Relaxed point defects in K4Sn2SiGe (I-4)

Each is one defect in a periodic cell, named by the atoms that it adds and removes. Nearby atoms may have rearranged, and its site needn't be the most stable one. Unless it was free, the lattice is the bulk crystal's, which may come from another functional.

K in place of one Sn atom (Ge8K33Si8Sn15, charge -2, atomic moments summing to 0.4 μB), relaxed in r2SCAN:
64
Lattice="-11.055 0 0 0 -11.055 0 0 0 18.0185" pbc="T T T"
K -6.634 -1.424 0.001
K -4.228 -9.501 0.084
Ge -6.213 -6.666 0.858
Ge -4.85 -4.456 0.873
Sn -0.768 -9.666 1.023
K -10.387 -1.737 1.435
K -3.086 -1.488 2.122
K -8.145 -9.463 2.163
K -2.934 -7.036 2.269
K -7.91 -4.168 2.435
Sn -10.328 -6.774 3.478
Sn -0.707 -4.187 3.476
Si -4.935 -10.006 3.68
Si -6.252 -1.003 3.653
K -6.702 -7.055 4.423
K -4.283 -4.011 4.388
K -1.564 -9.801 4.508
K -9.53 -1.12 4.923
Si -4.543 -0.643 5.348
Si -6.601 -10.404 5.373
Sn -1.314 -6.217 5.537
Sn -9.76 -4.76 5.601
K -9.561 -8.45 6.677
K -1.557 -2.562 6.702
K -4.004 -8.492 6.796
K -7.007 -2.642 6.798
Sn -4.251 -4.798 7.947
Sn -6.814 -6.27 7.961
Ge -1.101 -10.374 8.091
Ge -9.94 -0.683 8.212
K -7.045 -9.837 8.896
K -4.081 -1.203 8.926
K -1.225 -6.987 9.109
K -9.842 -4.038 9.144
Ge -0.728 -1.083 9.937
Ge -10.423 -9.937 9.967
Sn -4.788 -6.819 10.054
Sn -6.268 -4.257 10.061
K -8.465 -7.084 11.238
K -2.617 -3.992 11.228
K -2.593 -9.502 11.367
K -8.45 -1.525 11.354
Sn -6.282 -9.789 12.403
Sn -4.725 -1.256 12.466
Si -0.623 -6.566 12.562
Si -10.441 -4.464 12.573
K -1.202 -1.488 13.446
K -9.827 -9.556 13.493
K -4.016 -6.814 13.646
K -7.025 -4.333 13.665
Si -1.06 -4.898 14.248
Si -10.028 -6.139 14.268
Sn -6.779 -0.721 14.525
Sn -4.152 -10.385 14.632
K -7.097 -8.214 15.749
K -9.587 -2.891 15.739
K -3.938 -2.931 15.726
K -1.432 -8.208 15.771
Sn -1.405 -0.639 16.887
Sn -9.75 -10.392 17.002
Ge -4.48 -6.204 17.05
Ge -6.725 -4.812 17.167
K -1.532 -4.544 17.757
K -9.623 -6.79 17.859

K in place of one Ge atom (Ge7K33Si8Sn16, charge +1, atomic moments summing to 0.9 μB), relaxed in r2SCAN:
64
Lattice="-11.055 0 0 0 -11.055 0 0 0 18.0185" pbc="T T T"
K -4.318 -9.599 0.091
Ge -6.177 -6.597 0.921
Sn -0.686 -9.755 1.016
Sn -10.301 -1.292 0.991
K -4.489 -3.721 1.455
K -8.114 -9.594 2.168
K -8.361 -4.046 2.241
K -2.94 -7.278 2.352
K -2.506 -1.214 2.57
Sn -10.407 -6.829 3.433
Sn -0.952 -4.339 3.396
Si -5.981 -1.178 3.513
Si -4.839 -10.079 3.63
K -6.833 -7.125 4.339
K -9.515 -1.225 4.555
K -1.425 -9.775 4.756
K -4.341 -4.132 4.912
Si -6.583 -10.582 5.199
Si -4.456 -0.686 5.343
Sn -9.893 -4.749 5.48
Sn -1.321 -6.285 5.593
K -9.519 -8.409 6.748
K -4.056 -8.489 6.784
K -7.108 -2.592 6.837
K -1.504 -2.57 6.764
Sn -6.731 -6.203 7.86
Ge -1.127 -10.349 8.136
Ge -9.965 -0.657 8.087
Sn -4.157 -4.782 8.171
K -7.013 -9.858 8.863
K -4.037 -1.209 8.893
K -9.872 -4.054 9.114
K -1.272 -7.01 9.168
Ge -10.363 -9.922 9.894
Ge -0.661 -1.068 9.932
Sn -4.883 -6.856 10.105
Sn -6.312 -4.26 10.078
K -8.485 -7.042 11.173
K -2.595 -9.524 11.336
K -2.575 -3.967 11.26
K -8.483 -1.548 11.292
Sn -6.259 -9.76 12.405
Sn -4.802 -1.276 12.396
Si -0.658 -6.573 12.635
Si -10.419 -4.513 12.625
K -9.833 -9.516 13.329
K -1.182 -1.444 13.448
K -4.039 -6.754 13.616
K -7.061 -4.363 13.606
Si -1.077 -4.865 14.28
Si -10.069 -6.164 14.36
Sn -6.848 -0.752 14.45
Sn -4.29 -10.353 14.549
K -3.974 -2.967 15.489
K -7.067 -8.141 15.652
K -9.526 -2.955 15.7
K -1.577 -8.129 15.761
Sn -9.922 -10.414 16.814
Sn -1.435 -0.822 17.084
Ge -4.407 -6.177 17.184
Ge -6.602 -4.829 17.163
K -1.225 -4.459 17.704
K -9.489 -6.858 17.852
K -6.906 -1.316 17.881

K in place of one Ge atom (Ge7K33Si8Sn16, charge +3), relaxed in r2SCAN:
64
Lattice="-11.055 0 0 0 -11.055 0 0 0 18.0185" pbc="T T T"
K -4.308 -9.709 0.121
Ge -6.094 -6.35 0.947
Sn -0.713 -9.758 1.002
Sn -10.328 -1.291 1.007
K -4.335 -3.522 1.395
K -8.214 -9.676 2.276
K -8.408 -3.985 2.331
K -2.924 -7.335 2.401
K -2.427 -1.173 2.689
Sn -10.408 -6.846 3.448
Sn -0.988 -4.373 3.366
Si -5.983 -1.179 3.472
Si -4.875 -10.061 3.598
K -6.854 -7.136 4.408
K -9.553 -1.228 4.629
K -1.423 -9.764 4.817
K -4.357 -4.112 4.927
Si -6.608 -10.602 5.172
Si -4.469 -0.668 5.309
Sn -9.937 -4.75 5.481
Sn -1.354 -6.292 5.59
K -4.053 -8.502 6.807
K -9.535 -8.407 6.774
K -1.494 -2.572 6.785
K -7.116 -2.58 6.852
Sn -6.715 -6.159 7.864
Ge -1.121 -10.362 8.145
Ge -9.957 -0.666 8.098
Sn -4.116 -4.803 8.17
K -7.017 -9.864 8.836
K -4.016 -1.204 8.872
K -9.849 -4.05 9.129
K -1.235 -7.019 9.187
Ge -10.351 -9.922 9.889
Ge -0.643 -1.071 9.95
Sn -4.872 -6.861 10.104
Sn -6.262 -4.241 10.104
K -8.47 -7.041 11.163
K -2.5 -3.953 11.244
K -2.581 -9.538 11.29
K -8.485 -1.548 11.283
Sn -6.262 -9.795 12.382
Sn -4.775 -1.253 12.382
Si -0.585 -6.575 12.694
Si -10.386 -4.504 12.693
K -9.887 -9.547 13.262
K -1.155 -1.425 13.431
K -3.994 -6.757 13.512
K -7.037 -4.355 13.551
Si -1.064 -4.869 14.33
Si -10.037 -6.129 14.462
Sn -6.789 -0.796 14.484
Sn -4.31 -10.287 14.576
K -3.894 -2.944 15.385
K -7.282 -8.293 15.469
K -9.54 -2.868 15.646
K -1.563 -8.163 15.724
Sn -9.955 -10.43 16.805
Ge -4.597 -6.304 16.999
Ge -6.683 -4.901 17.054
Sn -1.464 -0.844 17.103
K -1.059 -4.417 17.718
K -9.581 -6.931 17.925
K -6.975 -1.289 17.916

K in place of one Ge atom (Ge7K33Si8Sn16, charge -1), relaxed in r2SCAN:
64
Lattice="-11.055 0 0 0 -11.055 0 0 0 18.0185" pbc="T T T"
K -4.384 -9.498 0.058
Sn -0.718 -9.706 1.009
Ge -6.193 -6.573 0.958
Sn -10.327 -1.25 1.002
K -4.534 -3.731 1.436
K -8.107 -9.536 2.145
K -8.299 -4.058 2.208
K -2.994 -7.186 2.316
K -2.563 -1.216 2.527
Sn -10.409 -6.816 3.449
Sn -0.905 -4.302 3.441
Si -4.854 -10.082 3.644
Si -5.99 -1.189 3.575
K -6.815 -7.083 4.301
K -9.485 -1.257 4.531
K -1.45 -9.746 4.71
K -4.335 -4.156 4.857
Si -6.576 -10.57 5.236
Si -4.444 -0.674 5.374
Sn -9.838 -4.776 5.519
Sn -1.33 -6.266 5.604
K -9.499 -8.424 6.712
K -4.085 -8.466 6.758
K -7.083 -2.629 6.812
K -1.498 -2.587 6.753
Sn -6.768 -6.232 7.892
Ge -1.107 -10.359 8.12
Ge -9.946 -0.675 8.1
Sn -4.201 -4.785 8.16
K -7.007 -9.873 8.867
K -4.035 -1.219 8.899
K -1.285 -7.013 9.147
K -9.856 -4.073 9.13
Ge -10.357 -9.93 9.897
Ge -0.66 -1.073 9.93
Sn -4.879 -6.871 10.115
Sn -6.322 -4.284 10.114
K -8.491 -7.067 11.19
K -2.6 -3.987 11.27
K -8.477 -1.567 11.333
K -2.599 -9.519 11.353
Sn -6.256 -9.773 12.391
Sn -4.809 -1.302 12.39
Si -0.682 -6.566 12.585
Si -10.407 -4.519 12.602
K -9.821 -9.517 13.375
K -1.196 -1.475 13.49
K -4.056 -6.738 13.671
K -7.061 -4.399 13.692
Si -10.073 -6.195 14.306
Si -1.06 -4.878 14.258
Sn -4.271 -10.339 14.526
Sn -6.828 -0.743 14.466
K -4.031 -3.007 15.576
K -6.976 -8.018 15.741
K -1.631 -8.061 15.797
K -9.472 -3.016 15.775
Sn -9.943 -10.395 16.818
Sn -1.474 -0.785 17.099
Ge -4.369 -6.129 17.183
Ge -6.647 -4.759 17.171
K -1.242 -4.45 17.706
K -9.447 -6.821 17.82
K -6.896 -1.277 17.936

K in place of one Ge atom (Ge7K33Si8Sn16, charge +2, atomic moments summing to 0.4 μB), relaxed in r2SCAN:
64
Lattice="-11.055 0 0 0 -11.055 0 0 0 18.0185" pbc="T T T"
K -4.321 -9.643 0.134
Sn -0.697 -9.759 1.016
Ge -6.147 -6.559 0.97
Sn -10.316 -1.296 0.998
K -4.46 -3.648 1.454
K -8.155 -9.633 2.227
K -8.384 -4.008 2.294
K -2.929 -7.309 2.411
K -2.481 -1.197 2.63
Sn -10.408 -6.83 3.441
Sn -0.975 -4.349 3.385
Si -5.98 -1.163 3.484
Si -4.849 -10.061 3.629
K -6.843 -7.123 4.375
K -9.537 -1.221 4.598
K -1.422 -9.77 4.796
K -4.352 -4.122 4.918
Si -6.599 -10.586 5.186
Si -4.47 -0.678 5.331
Sn -9.914 -4.738 5.479
Sn -1.331 -6.283 5.595
K -4.055 -8.488 6.796
K -9.526 -8.407 6.762
K -7.109 -2.586 6.847
K -1.506 -2.571 6.773
Sn -6.73 -6.178 7.861
Ge -1.126 -10.358 8.139
Ge -9.962 -0.663 8.092
Sn -4.138 -4.788 8.164
K -7.014 -9.856 8.851
K -4.029 -1.206 8.884
K -9.856 -4.052 9.123
K -1.25 -7.015 9.175
Ge -10.357 -9.92 9.886
Ge -0.652 -1.068 9.943
Sn -4.876 -6.862 10.084
Sn -6.28 -4.249 10.084
K -8.473 -7.039 11.167
K -2.532 -3.961 11.244
K -2.589 -9.532 11.311
K -8.48 -1.544 11.278
Sn -6.261 -9.769 12.397
Sn -4.777 -1.25 12.393
Si -0.615 -6.579 12.67
Si -10.402 -4.509 12.663
K -9.861 -9.539 13.277
K -1.161 -1.432 13.439
K -4.02 -6.763 13.532
K -7.044 -4.355 13.56
Si -1.073 -4.873 14.306
Si -10.045 -6.147 14.412
Sn -6.829 -0.776 14.445
Sn -4.309 -10.317 14.574
K -3.924 -2.936 15.421
K -7.207 -8.269 15.56
K -1.56 -8.151 15.739
K -9.543 -2.918 15.669
Sn -9.955 -10.433 16.803
Ge -4.534 -6.186 17.077
Ge -6.558 -4.852 17.092
Sn -1.466 -0.836 17.107
K -1.148 -4.44 17.711
K -9.484 -6.905 17.906
K -6.937 -1.296 17.866

K in place of one Si atom (Ge8K33Si7Sn16, charge +1, atomic moments summing to 0.7 μB), relaxed in r2SCAN:
64
Lattice="-11.055 0 0 0 -11.055 0 0 0 18.0185" pbc="T T T"
K -4.213 -9.497 0.201
Ge -6.23 -6.569 0.937
Ge -5.004 -4.277 1.035
Sn -0.646 -9.758 1.068
Sn -10.094 -1.193 1.09
K -8.551 -4.321 1.958
K -8.118 -9.321 2.177
K -2.688 -1.485 2.277
K -2.931 -7.004 2.357
K -6.571 -1.799 3.024
Sn -10.368 -6.84 3.494
Sn -0.745 -4.247 3.513
Si -4.9 -10.026 3.655
K -6.727 -7.026 4.452
K -1.583 -9.731 4.647
K -4.147 -4.196 4.64
K -9.821 -1.074 4.79
Si -6.559 -10.448 5.314
Si -4.496 -0.652 5.301
Sn -9.621 -4.722 5.451
Sn -1.137 -6.177 5.713
K -9.467 -8.466 6.746
K -1.547 -2.579 6.798
K -3.995 -8.425 6.863
K -7.069 -2.561 6.991
Sn -6.779 -6.222 7.982
Ge -1.071 -10.369 8.109
Sn -4.219 -4.774 8.067
Ge -9.927 -0.699 8.191
K -7.003 -9.816 8.901
K -4.032 -1.158 8.877
K -9.871 -4.103 9.101
K -1.231 -7.027 9.225
Ge -10.371 -9.939 9.946
Ge -0.694 -1.074 9.954
Sn -4.805 -6.808 10.122
Sn -6.262 -4.234 10.117
K -8.465 -7.029 11.223
K -2.578 -3.982 11.246
K -8.496 -1.565 11.281
K -2.576 -9.512 11.37
Sn -6.176 -9.712 12.416
Sn -4.752 -1.252 12.425
Si -0.656 -6.584 12.684
Si -10.443 -4.512 12.656
K -9.795 -9.542 13.376
K -1.183 -1.493 13.426
K -4.023 -6.712 13.647
K -7.052 -4.318 13.6
Si -10.009 -6.181 14.342
Sn -6.903 -0.742 14.336
Si -1.036 -4.905 14.379
Sn -4.327 -10.379 14.66
K -7.008 -8.094 15.712
K -9.571 -2.955 15.729
K -3.925 -2.937 15.661
K -1.534 -8.166 15.758
Sn -9.734 -10.291 16.926
Sn -1.16 -0.773 17.034
Ge -6.654 -4.809 17.123
Ge -4.394 -6.055 17.262
K -6.711 -1.362 17.589
K -9.649 -6.804 17.729
K -1.503 -4.293 17.951

K in place of one Si atom (Ge8K33Si7Sn16, charge +3), relaxed in r2SCAN:
64
Lattice="-11.055 0 0 0 -11.055 0 0 0 18.0185" pbc="T T T"
K -4.209 -9.494 0.113
Sn -0.657 -9.752 1.041
Ge -6.206 -6.591 0.954
Ge -4.991 -4.287 1.055
Sn -10.063 -1.17 1.102
K -8.627 -4.365 1.838
K -8.163 -9.264 2.099
K -2.838 -6.924 2.236
K -2.643 -1.556 2.196
K -6.681 -1.99 3.063
Sn -10.355 -6.836 3.497
Sn -0.733 -4.251 3.496
Si -4.986 -10.244 3.612
K -6.755 -6.91 4.414
K -1.503 -9.662 4.575
K -4.091 -4.257 4.641
K -9.979 -1.124 4.746
Sn -9.602 -4.7 5.423
Si -4.446 -0.59 5.398
Si -6.396 -10.314 5.476
Sn -1.106 -6.167 5.72
K -9.48 -8.421 6.775
K -1.528 -2.662 6.85
K -3.785 -8.273 7.049
K -7.136 -2.607 7.09
Ge -1.091 -10.396 8.001
Sn -6.744 -6.284 7.959
Sn -4.249 -4.736 8.067
Ge -9.933 -0.699 8.128
K -4.039 -1.174 8.947
K -7.03 -9.817 8.975
K -9.894 -4.126 9.106
K -1.188 -7.01 9.293
Ge -10.427 -9.949 9.885
Ge -0.714 -1.081 9.883
Sn -6.28 -4.261 10.139
Sn -4.8 -6.79 10.151
K -8.475 -7.032 11.248
K -2.574 -3.997 11.262
K -8.559 -1.596 11.276
K -2.588 -9.519 11.384
Sn -6.186 -9.729 12.392
Sn -4.79 -1.285 12.4
Si -10.464 -4.525 12.623
Si -0.67 -6.601 12.686
K -9.824 -9.539 13.348
K -1.196 -1.499 13.405
K -7.078 -4.327 13.624
K -4.025 -6.714 13.668
Si -10.01 -6.177 14.323
Sn -6.947 -0.735 14.321
Si -1.041 -4.91 14.367
Sn -4.355 -10.424 14.649
K -3.915 -2.962 15.627
K -1.527 -8.185 15.711
K -7.022 -8.094 15.675
K -9.582 -2.955 15.694
Sn -9.719 -10.296 16.912
Sn -1.136 -0.785 17.027
Ge -6.646 -4.83 17.143
Ge -4.386 -6.055 17.264
K -6.701 -1.4 17.558
K -9.658 -6.82 17.662
K -1.482 -4.306 17.875

K in place of one Si atom (Ge8K33Si7Sn16, charge -1), relaxed in r2SCAN:
64
Lattice="-11.055 0 0 0 -11.055 0 0 0 18.0185" pbc="T T T"
K -4.247 -9.541 0.235
Ge -6.234 -6.579 0.916
Sn -0.651 -9.771 1.046
Ge -5.012 -4.268 0.982
Sn -10.153 -1.23 1.047
K -8.512 -4.323 1.98
K -8.075 -9.408 2.209
K -2.763 -1.465 2.31
K -2.954 -7.061 2.378
K -6.545 -1.81 3.051
Sn -10.359 -6.879 3.486
Sn -0.735 -4.279 3.499
Si -4.895 -10.055 3.627
K -6.676 -7.117 4.467
K -4.173 -4.223 4.592
K -1.628 -9.761 4.671
K -9.808 -1.068 4.779
Si -6.601 -10.492 5.318
Si -4.469 -0.694 5.309
Sn -9.587 -4.747 5.421
Sn -1.124 -6.186 5.709
K -9.411 -8.522 6.691
K -1.599 -2.519 6.727
K -4.076 -8.525 6.774
K -7.019 -2.519 6.925
Sn -6.783 -6.23 7.993
Ge -1.067 -10.355 8.143
Sn -4.224 -4.774 8.058
Ge -9.94 -0.697 8.204
K -6.979 -9.835 8.837
K -4.034 -1.131 8.8
K -9.858 -4.09 9.049
K -1.239 -7.035 9.175
Ge -10.336 -9.944 9.974
Ge -0.701 -1.068 9.974
Sn -4.801 -6.799 10.13
Sn -6.253 -4.214 10.124
K -8.458 -7.04 11.194
K -2.579 -3.967 11.212
K -8.466 -1.545 11.269
K -2.563 -9.498 11.354
Sn -6.174 -9.701 12.4
Sn -4.733 -1.231 12.398
Si -0.662 -6.582 12.681
Si -10.441 -4.514 12.655
K -9.778 -9.547 13.393
K -1.194 -1.484 13.423
K -4.032 -6.697 13.647
K -7.056 -4.31 13.593
Sn -6.858 -0.738 14.347
Si -10.025 -6.178 14.351
Si -1.048 -4.897 14.368
Sn -4.286 -10.354 14.632
K -6.989 -8.126 15.747
K -9.579 -2.939 15.741
K -3.966 -2.911 15.682
K -1.55 -8.163 15.783
Sn -9.736 -10.317 16.909
Sn -1.236 -0.754 17.002
Ge -6.671 -4.819 17.091
Ge -4.408 -6.069 17.236
K -6.723 -1.337 17.644
K -9.636 -6.842 17.778
K -1.534 -4.26 17.976

K in place of one Si atom (Ge8K33Si7Sn16, charge +2, atomic moments summing to 0.3 μB), relaxed in r2SCAN:
64
Lattice="-11.055 0 0 0 -11.055 0 0 0 18.0185" pbc="T T T"
K -4.214 -9.505 0.153
Ge -6.226 -6.59 0.931
Sn -0.65 -9.764 1.049
Ge -5.009 -4.293 1.053
Sn -10.075 -1.188 1.087
K -8.582 -4.342 1.882
K -8.135 -9.299 2.108
K -2.671 -1.533 2.212
K -2.883 -6.97 2.284
K -6.618 -1.885 3.048
Sn -10.357 -6.839 3.489
Sn -0.736 -4.248 3.498
Si -4.925 -10.086 3.594
K -6.725 -6.984 4.399
K -1.586 -9.676 4.582
K -4.118 -4.236 4.659
K -9.93 -1.105 4.75
Si -6.445 -10.432 5.406
Sn -9.588 -4.705 5.414
Si -4.533 -0.639 5.362
Sn -1.099 -6.157 5.722
K -9.489 -8.437 6.762
K -1.531 -2.632 6.836
K -3.854 -8.302 6.956
K -7.111 -2.596 7.063
Ge -1.09 -10.389 8.044
Sn -6.749 -6.262 7.954
Sn -4.228 -4.755 8.079
Ge -9.926 -0.696 8.151
K -4.039 -1.169 8.935
K -7.018 -9.815 8.961
K -9.884 -4.116 9.091
K -1.206 -7.018 9.273
Ge -10.41 -9.94 9.899
Ge -0.705 -1.082 9.905
Sn -4.802 -6.807 10.131
Sn -6.281 -4.263 10.12
K -8.47 -7.034 11.239
K -2.578 -3.998 11.263
K -8.539 -1.581 11.282
K -2.589 -9.526 11.376
Sn -6.183 -9.725 12.417
Sn -4.78 -1.28 12.421
Si -10.459 -4.529 12.628
Si -0.667 -6.605 12.69
K -9.814 -9.545 13.358
K -1.194 -1.501 13.411
K -7.066 -4.328 13.607
K -4.025 -6.72 13.658
Si -10.007 -6.18 14.328
Sn -6.927 -0.745 14.334
Si -1.038 -4.912 14.37
Sn -4.337 -10.408 14.653
K -3.93 -2.949 15.639
K -1.532 -8.183 15.732
K -7.015 -8.1 15.685
K -9.574 -2.956 15.703
Sn -9.73 -10.301 16.91
Sn -1.148 -0.788 17.024
Ge -6.647 -4.823 17.125
Ge -4.388 -6.056 17.265
K -6.696 -1.379 17.58
K -9.657 -6.818 17.688
K -1.487 -4.309 17.891

Sn in place of one K atom (Ge8K31Si8Sn17, charge +1), relaxed in r2SCAN:
64
Lattice="-11.055 0 0 0 -11.055 0 0 0 18.0185" pbc="T T T"
K -6.555 -1.252 0.071
Sn -1.013 -9.553 0.849
Ge -6.187 -6.81 0.915
Ge -4.793 -4.68 0.944
Sn -10.621 -1.111 1.084
K -3.129 -1.374 2.08
K -8.078 -9.555 2.162
K -8.111 -3.918 2.279
K -2.972 -7.151 2.474
Sn -10.296 -6.785 3.395
Sn -0.726 -4.219 3.456
Si -4.929 -9.991 3.675
Si -6.191 -1.017 3.666
K -6.739 -7.015 4.449
K -4.253 -3.98 4.415
K -1.49 -9.899 4.56
K -9.557 -1.209 4.639
Si -4.495 -0.629 5.343
Si -6.595 -10.424 5.38
Sn -1.224 -6.258 5.547
Sn -9.731 -4.8 5.527
K -9.517 -8.469 6.69
K -1.526 -2.584 6.703
K -3.986 -8.466 6.787
K -7.03 -2.586 6.782
Sn -4.236 -4.805 7.943
Sn -6.812 -6.213 7.966
Ge -1.107 -10.356 8.11
Ge -9.956 -0.679 8.129
K -7.012 -9.808 8.908
K -4.047 -1.202 8.886
K -1.211 -7 9.123
K -9.836 -4.044 9.104
Ge -10.386 -9.937 9.923
Ge -0.696 -1.082 9.922
Sn -4.786 -6.799 10.053
Sn -6.231 -4.21 10.069
K -8.46 -7.02 11.211
K -2.579 -4.007 11.193
K -2.604 -9.506 11.344
K -8.481 -1.533 11.302
Sn -6.24 -9.77 12.569
Si -10.424 -4.454 12.649
Sn -4.743 -1.299 12.578
Si -0.645 -6.518 12.655
K -1.164 -1.497 13.347
K -9.852 -9.503 13.355
K -4.085 -6.749 13.602
K -7.073 -4.351 13.581
Si -10.014 -6.128 14.342
Si -1.037 -4.844 14.355
Sn -6.86 -0.803 14.554
Sn -4.29 -10.389 14.773
K -1.524 -8.024 15.648
K -3.963 -3.103 15.669
K -7.118 -8.303 15.775
K -9.589 -2.895 15.797
Sn -1.436 -0.693 16.828
Sn -9.995 -10.271 16.865
Ge -6.455 -5.174 16.999
Ge -4.206 -6.477 17.205
K -9.597 -6.738 17.84
Sn -4.24 -9.438 17.857
K -1.468 -4.316 17.983

Sn in place of one K atom (Ge8K31Si8Sn17, charge +3), loosely relaxed in r2SCAN:
64
Lattice="-11.055 0 0 0 -11.055 0 0 0 18.0185" pbc="T T T"
K -6.585 -1.367 0.075
Sn -4.48 -9.298 0.477
Sn -1.169 -9.648 0.822
Ge -6.249 -6.85 1.023
Ge -4.871 -4.698 1.004
Sn -10.788 -1.148 1.047
K -3.196 -1.504 2.02
K -8.258 -9.504 2.111
K -8.158 -3.908 2.24
K -2.825 -6.977 2.536
Si -4.911 -9.887 3.418
Sn -10.311 -6.693 3.385
Sn -0.71 -4.1 3.476
Si -6.223 -0.907 3.554
K -6.745 -6.859 4.427
K -1.439 -9.835 4.512
K -4.248 -3.915 4.471
K -9.542 -1.123 4.64
Si -4.456 -0.479 5.118
Si -6.554 -10.196 5.151
Sn -9.678 -4.703 5.496
Sn -1.176 -6.135 5.598
K -9.471 -8.378 6.668
K -1.441 -2.508 6.7
K -3.918 -8.349 6.751
K -6.98 -2.434 6.78
Sn -6.764 -6.065 7.954
Sn -4.193 -4.699 7.987
Ge -0.992 -10.307 8.085
Ge -9.837 -0.623 8.118
K -6.923 -9.721 8.934
K -3.913 -1.12 8.88
K -1.157 -6.956 9.12
K -9.813 -4.01 9.076
Ge -10.274 -9.884 9.903
Ge -0.584 -1.028 9.904
Sn -4.77 -6.724 10.064
Sn -6.178 -4.119 10.167
K -8.462 -7.014 11.181
K -2.49 -4.062 11.184
K -2.472 -9.474 11.312
K -8.498 -1.565 11.329
Sn -4.765 -1.537 12.462
Sn -5.9 -9.937 12.693
Si -0.672 -6.62 12.672
Si -10.448 -4.557 12.653
K -9.766 -9.537 13.324
K -1.137 -1.597 13.253
K -4.104 -6.794 13.594
K -7.129 -4.531 13.626
Si -10.043 -6.228 14.355
Si -1.058 -4.939 14.367
Sn -6.691 -1.077 14.598
Sn -4.388 -10.589 15.408
K -1.655 -8.081 15.66
K -3.95 -3.342 15.678
K -7.17 -8.39 15.842
K -9.628 -2.981 15.773
Sn -1.535 -0.814 16.67
Sn -10.174 -10.326 16.779
Ge -6.486 -5.302 17.04
Ge -4.228 -6.514 17.343
K -9.671 -6.789 17.81
K -1.47 -4.407 17.996

Sn in place of one K atom (Ge8K31Si8Sn17, charge -1), loosely relaxed in r2SCAN:
64
Lattice="-11.055 0 0 0 -11.055 0 0 0 18.0185" pbc="T T T"
K -6.595 -1.198 0.238
Sn -0.827 -9.648 0.862
Ge -6.313 -6.395 0.934
Ge -4.931 -4.205 0.933
Sn -10.405 -1.136 1.129
K -3.377 -7.522 1.883
K -8.002 -9.426 2.225
K -3.107 -1.428 2.194
K -8.217 -3.866 2.303
Sn -10.421 -6.818 3.357
Sn -0.806 -4.244 3.455
Si -4.995 -10.027 3.793
Si -6.264 -1.02 3.812
K -4.34 -4.063 4.338
K -6.795 -6.97 4.443
K -1.573 -9.827 4.489
K -9.593 -1.207 4.665
Si -6.617 -10.424 5.541
Sn -1.368 -6.297 5.488
Sn -9.839 -4.865 5.544
Si -4.539 -0.652 5.456
K -9.533 -8.473 6.677
K -1.57 -2.61 6.681
K -4.036 -8.461 6.786
K -7.088 -2.644 6.8
Sn -4.294 -4.797 7.95
Sn -6.835 -6.267 7.996
Ge -1.066 -10.377 8.094
Ge -9.924 -0.711 8.143
K -4.059 -1.207 8.87
K -7.008 -9.843 8.966
K -1.212 -7.007 9.064
K -9.837 -4.075 9.116
Ge -0.706 -1.135 9.877
Ge -10.378 -10.003 9.968
Sn -4.782 -6.811 10.061
Sn -6.27 -4.257 10.108
K -2.584 -4.021 11.18
K -2.541 -9.493 11.301
K -8.475 -7.043 11.263
K -8.483 -1.57 11.36
Sn -4.814 -1.362 12.375
Sn -6.193 -9.732 12.537
Si -0.639 -6.531 12.619
Si -10.422 -4.451 12.631
K -1.171 -1.513 13.295
K -9.74 -9.471 13.589
K -4.035 -6.681 13.626
K -7.025 -4.412 13.745
Si -10.044 -6.115 14.33
Si -1.061 -4.837 14.304
Sn -4.021 -10.435 14.442
Sn -6.712 -0.739 14.533
K -1.595 -7.996 15.793
K -9.474 -2.882 15.849
K -3.993 -2.831 15.795
K -6.49 -8.514 16.244
Sn -1.075 -0.838 16.762
Sn -9.65 -10.238 17.038
Ge -4.585 -5.958 17.107
Ge -6.763 -4.569 17.207
Sn -3.584 -10.511 17.424
K -9.516 -6.688 17.744
K -1.568 -4.313 17.981

Sn in place of one K atom (Ge8K31Si8Sn17, charge -3), relaxed in r2SCAN:
64
Lattice="-11.055 0 0 0 -11.055 0 0 0 18.0185" pbc="T T T"
K -6.511 -1.122 0.225
Ge -6.289 -6.36 0.945
Ge -4.9 -4.163 0.921
Sn -0.735 -9.665 1.062
Sn -10.251 -1.171 1.073
K -3.375 -7.574 1.861
K -8.052 -9.471 2.248
K -8.203 -3.851 2.316
K -3.043 -1.43 2.258
Sn -10.444 -6.934 3.375
Sn -0.789 -4.326 3.396
Si -5.054 -10.041 3.817
Si -6.292 -1.046 3.833
K -4.344 -4.08 4.32
K -6.839 -6.999 4.438
K -1.635 -9.842 4.55
K -9.638 -1.212 4.637
Sn -1.392 -6.346 5.455
Si -4.569 -0.661 5.474
Si -6.655 -10.459 5.574
Sn -9.874 -4.865 5.558
K -9.545 -8.503 6.69
K -1.571 -2.67 6.678
K -4.079 -8.472 6.787
K -7.122 -2.661 6.814
Sn -4.31 -4.775 7.946
Sn -6.842 -6.337 7.99
Ge -1.094 -10.416 8.058
Ge -9.941 -0.725 8.135
K -4.081 -1.22 8.813
K -7.043 -9.888 8.982
K -1.23 -7.017 9.055
K -9.846 -4.086 9.145
Ge -0.749 -1.174 9.832
Ge -10.422 -10.034 9.955
Sn -4.787 -6.829 10.041
Sn -6.283 -4.258 10.083
K -2.643 -3.994 11.189
K -2.583 -9.498 11.31
K -8.473 -7.039 11.273
K -8.491 -1.544 11.39
Sn -4.874 -1.253 12.218
Sn -6.215 -9.69 12.433
Si -0.638 -6.516 12.6
Si -10.434 -4.422 12.634
K -1.211 -1.48 13.263
K -9.685 -9.471 13.634
K -4.039 -6.75 13.635
K -7.017 -4.342 13.737
Si -10.082 -6.078 14.345
Si -1.105 -4.816 14.266
Sn -3.999 -10.369 14.439
Sn -6.691 -0.708 14.501
K -1.552 -8.094 15.802
K -9.435 -2.803 15.806
K -3.982 -2.713 15.777
K -6.368 -8.6 16.333
Sn -1.025 -0.824 16.73
Sn -9.595 -10.171 17.09
Ge -4.581 -5.916 17.094
Ge -6.755 -4.528 17.223
Sn -3.431 -10.469 17.583
K -9.49 -6.666 17.778
K -1.55 -4.224 17.891
